Relaxed crystal structures

YScSe3 (P63/mmc), relaxed in r2SCAN+rVV10:
{"group": "P6_3/mmc", "cell": {"a": 4.407, "c": 16.458}, "sites": [["Y", "2a", 0, 0, 0], ["Sc", "2c", "1/3", "2/3", 0.25], ["Se", "2b", 0, 0, 0.25], ["Se", "4f", "1/3", "2/3", 0.0855]]}

YScSe3 (Fdd2), relaxed in r2SCAN+rVV10:
{"group": "Fdd2", "cell": {"a": 11.139, "b": 7.927, "c": 23.696}, "sites": [["Y", "8a", 0, 0, 0.0833], ["Y", "8a", 0, 0, 0.2514], ["Sc", "8a", 0, 0, 0.9161], ["Sc", "8a", 0, 0, 0.7473], ["Se", "16b", 0.0052, 0.245, 0.9949], ["Se", "16b", 0.0072, 0.2546, 0.1672], ["Se", "16b", 0.9965, 0.2661, 0.3303]]}

YScSe3 (Pnma), relaxed in r2SCAN+rVV10:
{"group": "Pnma", "cell": {"a": 10.863, "b": 3.932, "c": 10.522}, "sites": [["Sc", "4c", 0.9855, 0.25, 0.3132], ["Y", "4c", 0.3024, 0.25, 0.4947], ["Se", "4c", 0.0396, 0.25, 0.8678], ["Se", "4c", 0.8899, 0.25, 0.5564], ["Se", "4c", 0.2306, 0.25, 0.1989]]}

YScSe3 (Pnma), relaxed in r2SCAN+rVV10:
{"group": "Pnma", "cell": {"a": 8.291, "b": 3.864, "c": 14.507}, "sites": [["Sc", "4c", 0.1891, 0.25, 0.0383], ["Y", "4c", 0.3588, 0.25, 0.7988], ["Se", "4c", 0.3471, 0.25, 0.2032], ["Se", "4c", 0.1545, 0.25, 0.4474], ["Se", "4c", -0.0065, 0.25, 0.8878]]}

YScSe3 (R3c), relaxed in r2SCAN+rVV10:
{"group": "R3c", "cell": {"a": 6.952, "c": 18.713}, "sites": [["Y", "6a", 0, 0, 0.353], ["Sc", "6a", 0, 0, 0.1579], ["Se", "18b", 0.2933, 0.9727, 0.2498]]}

YScSe3 (P2/m), relaxed in r2SCAN+rVV10:
{"group": "P2/m", "cell": {"a": 6.86, "b": 11.86, "c": 6.8, "beta": 109.54}, "sites": [["Y", "1d", 0.5, 0, 0], ["Y", "1h", 0.5, 0.5, 0.5], ["Y", "2l", 0.5, 0.1698, 0.5], ["Sc", "1b", 0, 0.5, 0], ["Sc", "1c", 0, 0, 0.5], ["Sc", "2k", 0, 0.335, 0.5], ["Se", "2m", 0.2454, 0, 0.2507], ["Se", "4o", 0.2329, 0.3369, 0.2483], ["Se", "2n", 0.2328, 0.5, 0.7475], ["Se", "4o", 0.2355, 0.165, 0.7406]]}

YScSe3 (Fddd), relaxed in r2SCAN+rVV10:
{"group": "Fddd", "origin": 2, "cell": {"a": 8.06, "b": 11.274, "c": 23.29}, "sites": [["Y", "16g", 0.125, 0.125, 0.3714], ["Sc", "16g", 0.125, 0.125, 0.5416], ["Se", "16e", 0.3894, 0.125, 0.125], ["Se", "32h", 0.1171, 0.3661, 0.7103]]}
